Relaxed structures: amorphous C50H50 at 1.738 g/cm³

A learned potential made each cell by melting and quenching, and DFT then relaxed it at 0 K.

A cell of the glass, at a fixed density (76 C and 76 H atoms), relaxed in r2SCAN+rVV10:
152
Lattice="9.8144 0 0 0 9.8144 0 0 0 9.8144" pbc="T T T"
H 8.843 1.574 0.342
C 0.223 4.293 0.258
C 5.109 7.289 0.333
H 6.911 8.282 0.284
C 1.131 0.471 0.398
C 1.865 6.505 0.514
C 0.406 6.704 0.475
H 2.478 7.393 0.486
H 3.433 5.1 0.595
C 2.371 5.256 0.635
C 2.153 2.768 0.693
C 1.527 4.126 0.73
H 5.368 4.997 0.709
H 4.745 2.786 0.805
H 4.171 7.094 0.825
C 5.954 8.203 0.797
C 0.246 9.238 0.782
C 1.304 1.615 1.146
H 7.327 1.211 1.167
H 7.652 4.74 1.214
C 8.282 1.708 1.255
H 3.055 2.801 1.304
H 8.165 2.773 1.4
H 6.257 2.527 1.628
C 5.342 3.087 1.665
C 5.524 4.602 1.707
C 9.21 9.467 1.839
C 5.8 9.031 1.94
C 9.683 6.647 2.022
H 1.97 8.585 2.046
C 7.038 4.952 2.092
H 9.566 5.58 2.15
C 8.309 7.249 2.192
C 8.164 8.618 2.245
H 4.809 9.355 2.216
C 9.082 1.055 2.38
C 0.576 1.768 2.389
H 3.503 4.61 2.426
H 4.274 6.193 2.526
H 4.175 1.204 2.592
H 4.84 2.794 2.574
C 4.439 5.126 2.622
C 7.288 6.336 2.619
C 6.915 9.315 2.647
H 2.464 0.939 2.673
H 1.702 6.211 2.93
H 7.723 3.039 3.031
C 0.95 6.994 3.089
C 1.679 8.339 3.067
C 7.286 4.005 3.191
C 3.336 1.06 3.288
H 0.977 9.127 3.345
C 0.836 2.532 3.476
H 9.53 4.845 3.627
C 7.081 0.5 3.711
C 8.307 1.07 3.66
H 4.649 4.897 3.657
C 6.681 6.595 3.839
C 2.914 8.46 3.911
C 3.613 9.605 4.005
H 9.773 2.706 4.071
C 3.219 2.274 4.151
C 1.992 2.975 4.198
H 4.483 7.069 4.178
H 6.705 7.6 4.209
C 6.743 4.258 4.393
H 5.409 8.658 4.415
C 5.896 0.874 4.495
H 8.715 1.592 4.502
H 2.919 6.365 4.473
C 0.332 6.744 4.454
C 9.554 5.349 4.593
C 3.499 7.272 4.585
H 9.357 7.485 4.608
C 6.304 5.574 4.681
C 4.92 9.579 4.706
H 0.886 0.491 4.843
C 5.615 2.142 4.943
H 8.521 5.449 4.876
C 4.26 2.686 5.007
H 7.63 2.553 5.082
C 1.748 3.919 5.218
H 1.092 6.963 5.197
C 6.728 3.098 5.312
H 7.794 8.668 5.356
C 0.364 4.364 5.548
H 9.523 3.484 5.596
H 5.808 5.821 5.606
H 3.646 7.465 5.642
H 9.544 9.248 5.661
C 0.497 0.183 5.814
C 4.036 3.781 5.849
H 4.756 9.495 5.781
C 2.797 4.384 6.024
H 6.292 8.152 6.052
H 0.032 1.076 6.249
H 2.747 1.475 6.29
H 7.641 6.207 6.288
C 7.336 8.368 6.303
H 4.861 4.139 6.412
H 0.348 4.761 6.556
H 1.569 5.99 6.568
H 7.389 0.639 6.744
C 1.624 9.504 6.65
C 2.713 0.537 6.81
C 6.864 3.453 6.793
C 2.498 5.535 6.847
C 7.893 7.11 6.821
H 6.699 4.519 6.962
H 0.837 7.579 7.02
H 5.794 1.693 7.136
H 1.585 2.436 7.09
H 7.91 3.287 7.075
H 5.13 5.604 7.172
C 1.687 8.225 7.173
C 7.35 9.513 7.297
C 3.76 0.156 7.607
C 6 2.603 7.687
C 3.242 6.31 7.664
C 2.876 7.727 7.745
H 4.571 0.83 7.813
H 8.893 4.889 7.806
H 6.395 9.513 7.83
H 5.032 3.046 7.9
H 9.321 0.262 8.017
C 8.514 6.981 7.995
C 3.858 8.669 8.036
C 1.338 2.702 8.103
H 0.97 3.72 8.062
C 4.573 5.786 8.09
H 6.126 7.218 8.322
C 8.461 9.481 8.33
H 0.523 2.053 8.428
H 4.41 4.794 8.519
H 4.779 8.403 8.494
C 8.645 5.621 8.578
H 7.713 1.941 8.691
C 8.938 8.13 8.745
H 3.232 3.43 8.764
H 3.086 1.693 8.916
C 6.715 2.286 8.941
H 7.664 5.272 8.927
C 5.543 6.545 8.946
C 2.543 2.626 9.029
H 8.099 0.139 9.238
H 1.665 0.343 9.278
H 6.274 5.805 9.273
H 6.204 1.513 9.516
H 6.82 3.173 9.565
C 9.617 5.52 9.657
H 9.476 3.418 9.783
C 9.786 8.036 9.784

A cell of the glass, at a fixed density (76 C and 76 H atoms), relaxed in r2SCAN+rVV10:
152
Lattice="9.8144 0 0 0 9.8144 0 0 0 9.8144" pbc="T T T"
C 7.293 7.459 0.144
C 8.472 1.691 0.208
C 9.079 2.868 0.247
H 2.756 1.52 0.25
H 5.898 1.283 0.409
C 1.219 4.974 0.408
C 2.674 8.447 0.425
H 5.228 5.609 0.538
C 4.87 8.269 0.512
H 7.963 6.742 0.611
H 0.058 7.731 0.552
C 5.548 2.29 0.652
C 2.621 5.458 0.717
H 3.219 4.541 0.834
H 1.959 7.759 0.836
H 4.501 2.179 0.946
H 8.961 5.082 1.023
H 9.416 3.237 1.201
C 6.059 7.522 1.152
H 7.435 0.265 1.31
H 1.183 1.691 1.305
H 6.841 3.788 1.336
C 0.157 5.366 1.284
C 5.753 6.046 1.373
C 3.778 8.916 1.393
H 3.863 0.179 1.487
C 8.13 1.062 1.516
H 6.687 5.506 1.475
C 6.357 2.924 1.795
H 5.776 0.327 2.003
H 8.981 0.544 1.956
H 1.445 0.143 2.065
C 2.714 6.142 2.085
H 3.573 6.793 2.096
C 1.517 1.217 2.227
H 3.436 3.182 2.335
H 5.168 5.861 2.265
C 0.25 6.259 2.281
H 2.571 1.448 2.383
C 7.557 2.126 2.446
H 3.693 8.53 2.404
H 1.487 7.926 2.535
C 6.338 8.144 2.54
H 8.331 2.868 2.566
C 1.529 6.843 2.702
H 2.962 5.368 2.784
C 8.876 6.864 2.805
H 8.888 7.951 2.781
C 6.178 9.519 2.783
C 5.537 3.416 2.981
C 4.095 3.586 3.097
H 0.261 2.643 3.204
C 7.764 6.278 3.291
C 0.694 1.667 3.398
H 9.68 1.005 3.622
C 6.788 7.368 3.603
C 7.699 4.857 3.664
H 1.497 3.767 3.829
H 1.61 6.766 3.785
H 2.271 9.291 3.756
C 6.696 0.307 3.914
C 7.151 1.741 3.909
H 4.314 0.6 4.005
C 6.38 4.234 3.96
H 3.83 7.564 3.987
C 6.104 2.777 4.227
C 3.571 4.13 4.214
C 8.802 4.336 4.232
H 5.505 6.121 4.223
H 9.787 9.046 4.17
H 1.283 1.74 4.299
H 9.679 4.968 4.276
C 2.139 4.149 4.609
H 1.851 5.19 4.819
C 2.675 9.254 4.768
C 3.658 0.594 4.874
H 3.165 1.561 4.918
C 5.693 5.241 4.852
C 3.423 7.929 4.931
C 6.798 7.913 4.927
H 5.426 2.555 5.042
H 0.438 7.574 5.006
C 6.88 9.312 5.041
C 8.044 2.07 5.113
C 0.255 8.639 5.141
C 8.76 3.258 5.196
C 4.386 4.738 5.24
H 2.8 7.136 5.353
H 4.276 8.052 5.594
C 1.455 9.373 5.687
H 4.301 0.505 5.756
H 1.168 0.605 5.807
H 9.216 8.735 5.803
C 2.103 3.363 5.889
H 7.564 5.181 5.936
H 1.46 2.507 5.988
C 6.586 5.656 6.015
C 6.794 7.124 6.114
C 7.221 0.069 6.29
C 7.826 1.36 6.317
C 9.27 3.7 6.428
H 0.018 4.621 6.437
C 3.955 4.718 6.505
H 9.227 6.599 6.698
H 1.682 9.03 6.695
C 3.01 3.687 6.818
H 6.193 5.26 6.946
H 1.162 6.278 6.871
H 2.713 1.023 7.103
H 5.38 2.895 7.065
H 4.529 5.164 7.297
C 0.278 6.718 7.343
H 4.478 7.308 7.421
C 6.939 7.7 7.354
C 7.211 9.088 7.439
H 0.447 7.774 7.513
H 2.896 8.037 7.482
C 8.245 1.885 7.568
C 8.972 3.092 7.613
H 4.339 9.016 7.786
H 5.085 1.425 7.944
C 2.52 1.617 7.99
H 1.467 1.915 7.967
C 4.917 2.508 7.975
C 3.395 2.835 7.978
C 3.876 8.042 7.952
H 1.588 4.165 8.287
H 0.105 6.239 8.298
H 7.554 5.984 8.415
H 2.532 6.194 8.524
H 0.283 0.47 8.628
C 6.884 6.835 8.59
H 5.888 6.392 8.662
C 7.666 9.624 8.67
C 8.046 1.127 8.76
H 6.688 3.276 8.947
H 3.212 3.381 8.915
C 9.322 3.754 8.913
H 4.075 5.571 8.947
H 8.61 4.604 9.004
C 0.895 4.3 9.098
H 3.868 0.532 9.188
C 2.824 0.837 9.21
C 5.635 3.112 9.178
C 3.266 6.188 9.334
C 0.646 9.484 9.253
H 5.217 4.105 9.363
C 3.73 7.648 9.407
C 1.967 9.493 9.514
C 8.149 8.634 9.626
H 5.314 9.068 9.716
C 9.496 8.575 9.804

A cell of the glass, at a fixed density (76 C and 76 H atoms), relaxed in r2SCAN+rVV10:
152
Lattice="9.8144 0 0 0 9.8144 0 0 0 9.8144" pbc="T T T"
H 7.849 0.253 0.007
H 4.5 3.268 0.132
H 6.551 6.488 0.141
C 7.405 1.227 0.183
H 3.138 5.851 0.25
H 1.033 7.088 0.323
H 7.536 4.721 0.428
H 8.234 1.852 0.522
H 8.231 6.893 0.497
C 2.558 9.38 0.598
C 1.225 9.59 0.58
H 1.788 3.737 0.776
H 0.581 5.497 0.76
H 5.746 0.229 1.01
C 6.391 1.046 1.304
H 2.886 2.235 1.311
C 3.257 6.052 1.307
H 5.753 1.937 1.394
H 5.487 4.364 1.538
C 0.58 0.56 1.588
H 0.135 7.841 1.627
H 4.423 8.295 1.62
H 4.322 0.279 1.67
H 9.331 0.428 1.707
H 6.752 8.156 1.656
C 3.255 0.21 1.768
C 0.769 5.761 1.797
C 4.611 6.282 1.843
C 5.595 5.367 1.945
C 2.726 1.561 2.147
H 3.25 3.969 2.148
C 2.199 6.033 2.126
H 8.727 6.76 2.277
C 9.787 6.972 2.252
C 1.256 1.42 2.356
H 8.386 2.296 2.423
H 0.445 4.897 2.384
C 4.814 7.67 2.413
C 7.024 0.715 2.638
C 6.271 8.05 2.636
H 3.045 9.375 2.617
C 6.718 5.642 2.83
H 7.542 3.677 2.873
C 8 1.511 3.057
H 0.748 2.016 3.103
H 1.819 3.627 3.055
C 2.907 3.689 3.141
H 4.508 2.216 3.186
H 0.287 7.272 3.247
C 3.421 2.27 3.308
C 7.649 4.676 3.254
C 6.879 6.899 3.327
H 8.801 8.811 3.254
C 6.701 9.277 3.477
C 2.366 6.096 3.628
C 4.023 7.975 3.629
H 8.51 1.344 3.997
H 4.258 5.102 3.992
C 8.05 8.783 4.04
C 3.209 4.848 4.05
H 1.385 5.951 4.063
C 2.89 7.416 4.098
H 9.404 2.963 4.226
C 8.65 4.957 4.17
H 1.125 9.767 4.23
H 3.189 1.799 4.265
C 7.751 7.274 4.447
H 6.491 2.62 4.462
H 5.592 4.124 4.542
C 4.461 9.02 4.537
C 9.524 3.953 4.634
C 5.75 9.529 4.614
C 8.778 6.22 4.826
C 1.093 8.998 4.999
H 1.465 2.233 5.101
C 5.916 3.267 5.12
H 2.985 4.607 5.082
H 4.359 6.509 5.331
H 7.119 7.403 5.346
C 2.373 8.264 5.267
C 8.491 9.436 5.288
H 5.029 2.696 5.384
C 3.518 9.206 5.517
C 0.638 4.109 5.613
C 9.76 8.814 5.678
C 6.177 0.187 5.914
C 9.681 6.382 5.866
C 1.304 2.834 5.999
H 7.244 4.635 6.101
H 2.191 7.64 6.134
H 3.33 1.379 6.214
H 4.494 5.014 6.215
C 4.737 6.068 6.247
H 5.819 6.172 6.222
C 7.571 9.738 6.235
C 6.759 3.684 6.312
C 0.86 5.4 6.264
H 9.343 1.704 6.388
H 2.292 3.013 6.418
H 7.575 2.966 6.424
C 3.767 0.422 6.548
C 9.443 7.662 6.534
C 5.252 0.639 6.842
C 0.406 2.04 6.94
H 4.237 2.938 6.948
H 2.609 4.693 7.063
C 1.989 5.585 7.068
H 0.916 1.153 7.321
H 8.731 4.742 7.436
C 4.144 6.768 7.403
C 8.463 7.76 7.448
H 3.242 0.208 7.487
C 7.907 9.178 7.592
C 6.043 3.837 7.699
H 6.944 6.329 7.665
C 2.764 6.666 7.736
H 5.943 7.798 7.702
H 0.07 2.647 7.78
C 4.852 2.921 7.846
H 7.617 1.577 7.899
H 5.76 4.872 7.885
H 2.422 2.377 7.952
H 8.667 9.8 8.046
C 5.464 1.497 8.093
C 4.94 7.681 8.061
C 7.846 6.584 8.225
H 7.035 9.228 8.229
C 8.595 5.235 8.392
H 0.465 9.479 8.432
H 0.349 6.927 8.543
C 6.898 1.858 8.693
C 6.954 3.337 8.729
C 2.316 7.601 8.68
H 9.592 5.402 8.781
H 4.845 1.055 8.881
H 3.779 4.439 8.868
C 2.671 2.594 8.979
C 3.969 3.368 8.988
H 1.233 4.174 8.981
C 4.497 8.479 9.092
C 0.95 7.544 9.17
H 2.807 1.61 9.421
C 7.958 4.196 9.364
C 3.148 8.507 9.394
C 0.407 8.92 9.371
C 1.52 3.334 9.618
C 7.417 7.041 9.606
H 7.144 8.091 9.632
H 5.202 9.12 9.594
H 9.187 8.881 9.697
H 0.662 2.678 9.762
H 8.771 3.599 9.785

A cell of the glass, at a fixed density (76 C and 76 H atoms), relaxed in r2SCAN+rVV10:
152
Lattice="9.8144 0 0 0 9.8144 0 0 0 9.8144" pbc="T T T"
C 1.605 1.82 0.045
H 8.281 8.204 0.016
C 5.249 5.293 0.152
C 0.612 0.95 0.273
H 0.317 5.624 0.324
C 6.651 5.734 0.332
C 1.026 6.435 0.439
H 0.794 3.711 0.604
H 5.142 0.004 0.651
C 2.893 3.906 0.696
H 6.195 7.768 0.794
C 2.799 8.46 0.754
H 3.439 9.328 0.795
C 1.661 3.09 0.863
H 5.758 3.198 0.942
C 6.842 3.224 0.88
C 7.195 0.811 1.035
H 9.679 1.173 1.008
C 7.357 4.584 1.003
C 4.488 5.597 1.275
C 6.497 6.866 1.342
H 7.864 0.03 1.404
C 5.746 0.566 1.354
C 3.274 4.954 1.511
C 1.038 7.156 1.64
C 7.385 2.17 1.827
C 8.386 4.869 1.805
C 1.855 8.269 1.764
H 3.209 1.106 1.883
H 1.518 2.843 1.914
C 8.697 6.226 2.13
C 7.723 7.15 2.108
H 1.325 0.407 2.19
C 5.306 6.434 2.209
H 4.671 8.455 2.213
H 2.636 5.239 2.325
C 5.258 1.241 2.404
C 8.692 2.545 2.44
C 9.067 3.875 2.592
H 5.012 3.733 2.702
C 0.203 6.483 2.654
C 3.797 1.349 2.772
C 1.403 9.299 2.761
C 4.681 7.606 2.883
H 7.185 9.099 2.877
H 3.549 2.388 3.012
H 5.699 5.768 2.987
H 0.382 9.002 2.973
H 9.013 0.583 3.075
C 6.356 2.068 3.08
C 7.725 8.202 3.132
C 9.364 1.596 3.154
H 3.662 7.426 3.204
H 6.586 4.203 3.312
C 5.804 3.457 3.391
H 8.737 8.421 3.448
C 0.241 4.25 3.535
C 0.748 5.609 3.548
H 5.28 7.859 3.748
H 4.024 9.355 3.755
C 3.43 0.419 3.928
H 4.004 5.689 3.948
H 3.082 4.215 4.046
H 7.236 7.79 4.023
C 0.557 1.915 4.055
C 2.018 9.679 4.095
H 2.122 7.063 4.159
H 5.731 9.593 4.213
C 0.874 3.238 4.266
C 6.917 1.475 4.402
H 5.404 3.499 4.396
C 1.904 6.022 4.402
C 3.186 5.21 4.465
H 2.148 8.787 4.715
C 6.423 0.297 4.849
H 7.498 4.119 4.783
H 9.01 9.522 4.758
C 1.059 0.802 4.891
H 3.789 0.835 4.866
H 1.575 3.486 5.048
H 4.303 8.548 5.201
C 7.858 2.132 5.348
H 4.188 2.956 5.34
H 1.491 6.071 5.417
C 9.624 0.145 5.538
C 7.989 3.467 5.483
H 3.486 5.104 5.492
H 1.667 1.18 5.706
H 4.507 6.9 5.674
H 5.86 4.621 5.844
H 8.34 7.756 5.775
H 6.638 7.45 5.865
C 4.595 7.92 6.029
H 9.718 4.542 6.112
H 9.674 6.733 6.107
C 6.679 9.516 6.139
H 3.023 1.95 6.177
H 1.245 8.529 6.196
C 8.634 1.189 6.287
C 3.663 2.815 6.276
C 6.037 8.185 6.419
H 3.012 3.665 6.47
C 8.767 4.188 6.527
C 9.149 7.613 6.482
C 0.24 8.831 6.47
H 0.663 2.193 6.744
C 5.552 4.943 6.836
H 8.219 5.089 6.8
H 4.595 5.442 6.761
H 2.661 7.72 6.909
C 7.628 0.23 6.961
H 4.317 0.408 6.964
C 3.614 8.199 7.137
C 9.532 1.974 7.242
H 6.26 5.691 7.187
H 5.211 1.748 7.323
H 1.23 6.129 7.31
C 3.469 9.651 7.306
C 4.561 2.613 7.473
H 6.194 7.93 7.464
H 0.319 9.215 7.481
H 2.901 5.643 7.589
C 9.029 3.315 7.728
H 7.764 6.61 7.737
C 5.456 3.819 7.841
C 8.613 7.284 7.871
H 6.466 3.449 8.015
C 2.546 0.329 8.13
H 9.791 1.332 8.074
C 1.926 5.74 8.058
H 8.113 3.23 8.302
H 1.591 4.736 8.32
H 9.762 3.762 8.404
H 4.545 6.73 8.426
H 9.349 6.694 8.42
H 1.787 9.452 8.443
C 7.769 9.618 8.385
C 4.072 7.707 8.521
C 3.573 2.485 8.599
C 2.588 1.578 8.813
C 8.194 8.409 8.765
H 6.51 1.387 8.892
H 4.839 8.386 8.909
C 4.825 4.341 9.086
H 8.209 1.665 9.186
H 7.171 6.037 9.241
C 7.412 0.938 9.323
C 1.962 6.63 9.263
C 3.7 3.619 9.425
C 2.941 7.602 9.48
H 0.497 0.005 9.578
H 7.029 2.94 9.67

A cell of the glass, at a fixed density (76 C and 76 H atoms), relaxed in r2SCAN+rVV10:
152
Lattice="9.8144 0 0 0 9.8144 0 0 0 9.8144" pbc="T T T"
C 0.857 3.449 0.203
H 0.726 6.863 0.167
C 3.851 8.164 0.24
C 4.527 0.669 0.425
H 8.451 1.583 0.538
C 3.753 3.408 0.479
C 3.579 9.469 0.676
H 1.784 0.853 0.775
H 2.844 6.409 0.781
H 8.089 3.517 0.909
H 7.66 6.767 0.86
C 4.29 2.033 1.035
C 5.257 5.597 1.082
H 8.947 8.466 1.16
C 1.3 8.603 1.181
H 9.595 0.266 1.315
C 2.224 9.799 1.291
H 5.271 2.293 1.411
C 0.363 3.877 1.371
C 4.402 4.441 1.473
C 9.735 9.05 1.633
C 8.726 3.803 1.748
H 1.523 6.33 1.696
H 7.589 0.487 1.838
C 7.215 6.988 1.823
H 3.705 1.835 1.928
H 7.118 8.069 1.901
C 5.97 6.231 2.05
H 1.686 7.954 1.968
H 8.337 4.758 2.11
H 2.274 4.261 2.217
H 6.618 2.545 2.262
C 1.227 4.427 2.441
H 9.759 6.182 2.397
H 1.738 2.393 2.473
C 0.99 5.911 2.525
H 5.748 9.052 2.451
H 9.318 1.957 2.628
H 7.931 6.682 2.593
C 4.647 4.016 2.744
C 2.249 0.298 2.844
H 3.42 6.399 2.782
H 4.315 7.895 2.833
C 7.339 0.644 2.886
C 8.621 2.767 2.871
C 7.238 2.173 3.082
H 4.197 3.108 3.112
H 5.167 0.693 3.179
C 2.131 1.745 3.235
C 9.646 8.998 3.156
H 3.189 9.697 3.224
C 6.003 9.807 3.198
H 1.022 3.941 3.391
H 1.361 6.373 3.438
C 4.128 6.97 3.373
H 9.528 7.944 3.441
C 5.454 6.194 3.468
C 5.473 4.728 3.712
C 1.139 9.471 3.734
H 8.999 3.184 3.794
C 8.41 9.748 3.796
H 2.84 4.952 3.972
H 9.56 4.989 4.043
H 6.132 6.723 4.129
H 7.662 7.796 4.097
H 5.489 2.117 4.33
H 3.671 7.224 4.323
C 6.48 2.58 4.38
H 8.809 0.696 4.464
C 2.212 2.041 4.545
C 6.172 9.161 4.528
C 6.274 4.063 4.593
C 7.612 8.753 4.648
H 8.861 6.339 4.882
C 3.057 4.839 5.023
C 9.348 5.374 5.03
H 4.187 9.284 4.953
H 3.829 4.092 5.116
C 1.372 9.633 5.068
H 6.962 2.123 5.236
C 1.394 3.086 5.287
C 5.13 8.886 5.294
C 2.364 0.861 5.414
H 3.424 5.786 5.396
H 1.325 6.492 5.475
H 0.033 1.543 5.555
H 6.857 5.852 5.58
C 0.217 2.605 5.695
C 8.425 4.455 5.728
C 1.854 4.424 5.776
C 6.97 4.78 5.755
C 0.825 5.577 5.816
C 8.116 8.365 5.983
H 4.238 2.587 6.093
C 8.861 3.273 6.193
C 0.795 9.023 6.244
H 4.688 5.384 6.438
H 5.674 7.114 6.366
C 3.072 0.861 6.55
C 5.044 7.995 6.468
H 4.021 7.639 6.59
H 7.363 7.878 6.59
C 9.338 8.368 6.551
H 5.135 1.209 6.7
H 7.776 1.509 6.702
C 4.196 1.768 6.806
H 2.17 4.242 6.817
H 0.561 5.77 6.854
C 8.089 2.466 7.158
C 6.449 4.539 7.205
H 4.35 3.993 7.378
C 4.955 4.895 7.364
H 5.322 8.481 7.405
C 1.521 8.997 7.418
C 2.75 9.751 7.642
C 6.911 3.206 7.726
H 8.75 5.824 7.727
H 4.184 2.138 7.83
H 7.007 5.292 7.753
H 2.461 6.079 7.807
H 0.02 1.398 7.87
C 9.502 7.78 7.894
H 6.768 0.743 8.012
H 0.459 3.738 7.978
H 3.59 9.129 7.953
C 9.064 2.033 8.324
H 7.584 6.991 8.311
C 8.63 6.703 8.368
C 0.865 8.192 8.43
H 2.597 0.571 8.529
C 4.468 5.8 8.475
C 3.218 6.284 8.558
C 6.374 2.606 8.783
C 9.726 3.332 8.835
H 2.396 2.513 8.948
H 2.399 4.232 8.877
C 6.777 1.206 9.015
H 8.911 4.037 9.013
H 6.427 6.12 9.208
H 8.654 0.164 9.32
H 7.104 8.522 9.25
C 8.285 1.19 9.352
H 5.67 3.099 9.409
H 4.289 3.627 9.375
H 8.853 6.382 9.385
C 5.404 6.275 9.535
C 2.324 3.403 9.592
C 6.101 8.762 9.583
C 5.783 0.302 9.712
C 1.385 7.705 9.744
C 5.154 7.772 9.746
C 2.809 7.12 9.755

A cell of the glass, at a fixed density (76 C and 76 H atoms), relaxed in r2SCAN+rVV10:
152
Lattice="9.8144 0 0 0 9.8144 0 0 0 9.8144" pbc="T T T"
H 9.694 4.046 0.013
C 0.186 1.874 0.066
C 8.671 8.077 0.057
H 8.933 2.086 0.205
H 2.842 2.682 0.235
C 9.361 5.041 0.254
C 4.882 7.922 0.346
H 8.146 0.28 0.436
H 6.177 3.137 0.444
C 5.883 2.091 0.485
C 6.226 8.632 0.485
H 4.242 5.533 0.632
H 7.103 6.682 0.592
H 2.834 1.034 0.705
H 0.434 5.507 0.683
H 7.322 4.693 0.786
H 0.626 7.19 0.843
C 7.391 7.705 0.834
C 0.899 2.643 1.137
C 2.241 2.983 1.083
H 2.176 6.81 1.136
C 9.791 7.998 1.132
C 0.783 9.285 1.129
H 4.129 0.071 1.312
C 8.283 4.855 1.289
C 2.75 7.712 1.303
C 2.227 8.953 1.261
C 3.096 0.313 1.468
C 4.212 7.655 1.505
C 6.39 1.282 1.58
C 6.203 9.629 1.647
H 3.893 3.981 1.879
H 8.133 5.729 1.896
H 0.518 0.062 2.015
C 2.846 3.782 2.035
C 8.553 3.603 2.105
C 0.17 3.202 2.185
H 5.98 4.495 2.391
C 7.738 7.843 2.375
C 7.22 1.66 2.605
H 0.659 6.051 2.617
C 9.25 7.769 2.558
C 7.495 3.064 2.734
H 4.5 5.328 2.697
H 2.454 6.377 2.835
C 4.889 7.883 2.821
C 7.117 9.147 2.828
C 2.976 0.888 2.863
H 7.245 7.047 2.924
C 5.651 9.028 2.854
H 3.681 1.708 3.005
H 1.97 1.257 3.066
C 2.145 4.371 3.096
H 9.551 8.619 3.149
C 0.824 3.926 3.201
C 6.392 3.925 3.23
H 8.95 5.83 3.347
C 9.77 6.522 3.289
C 7.764 0.576 3.428
H 3.227 0.118 3.579
H 5.58 3.304 3.615
C 2.692 5.712 3.665
C 4.214 5.665 3.684
H 9.543 1.83 3.776
H 1.988 8.376 3.787
H 6.886 5.899 3.86
C 4.917 6.958 3.895
C 9.137 0.863 4.03
H 0.198 4.271 4.007
H 0.073 0.099 4.184
H 8.045 4.686 4.277
C 6.983 4.907 4.266
H 4.542 4.912 4.391
C 0.531 6.497 4.733
C 2.357 8.005 4.744
H 5.056 1.203 4.83
H 1.817 2.093 4.787
H 3.399 8.283 4.839
C 2.076 6.505 4.866
C 7.977 0.848 4.979
H 7.993 8.52 5.031
C 5.566 7.273 5.121
H 3.9 3.264 5.163
H 0.139 5.597 5.203
H 0.133 7.335 5.31
H 5.607 8.345 5.343
H 3.649 0.39 5.402
H 6.434 2.329 5.498
H 1.79 8.504 5.535
C 7.501 2.154 5.558
C 4.348 1.187 5.669
C 8 9.372 5.711
C 2.089 2.339 5.813
C 6.572 5.004 5.763
C 3.604 2.52 5.909
H 3.833 5.896 5.877
H 1.602 3.296 6.033
H 5.74 4.319 5.964
C 8.263 3.125 6.073
H 8.611 5.168 6.141
C 2.785 5.974 6.14
C 6.168 6.457 6.074
H 9.337 2.953 6.15
H 2.463 4.947 6.333
H 1.946 0.291 6.468
C 7.834 4.513 6.535
H 8.577 7.076 6.518
H 0.488 1.212 6.754
C 1.577 1.274 6.755
H 0.456 4.985 6.915
H 4.071 8.36 6.858
C 4.967 0.886 6.977
C 8.141 9.065 7.008
H 5.519 9.787 7.153
C 4.011 2.984 7.332
H 4.612 3.898 7.316
C 6.623 7.117 7.346
C 8.1 7.596 7.348
C 2.762 6.697 7.5
H 5.985 7.983 7.533
H 4.694 5.895 7.726
C 3.448 8.108 7.726
H 8.683 1.143 7.811
H 1.913 1.464 7.777
C 4.772 1.824 7.924
H 3.119 3.231 7.919
H 2.82 8.975 7.939
C 0.604 5.286 7.954
C 1.368 6.575 7.977
C 8.153 0.244 8.129
C 7.957 4.638 8.081
H 0.816 8.609 8.059
H 6.474 6.477 8.213
C 0.539 7.581 8.195
H 7.136 0.619 8.279
H 8.246 3.645 8.447
H 1.126 4.442 8.422
H 6.975 4.8 8.534
C 3.905 6.171 8.47
C 8.956 7.203 8.579
C 9.067 5.594 8.674
H 1.014 0.165 8.918
H 0.451 2.298 8.904
C 4.218 7.552 8.902
C 5.191 1.507 9.287
H 4.225 4.185 9.323
H 6.439 9.101 9.347
H 4.98 0.462 9.456
C 3.771 5.145 9.541
C 8.729 9.59 9.476
C 0.332 0.329 9.748
H 2.722 4.988 9.775
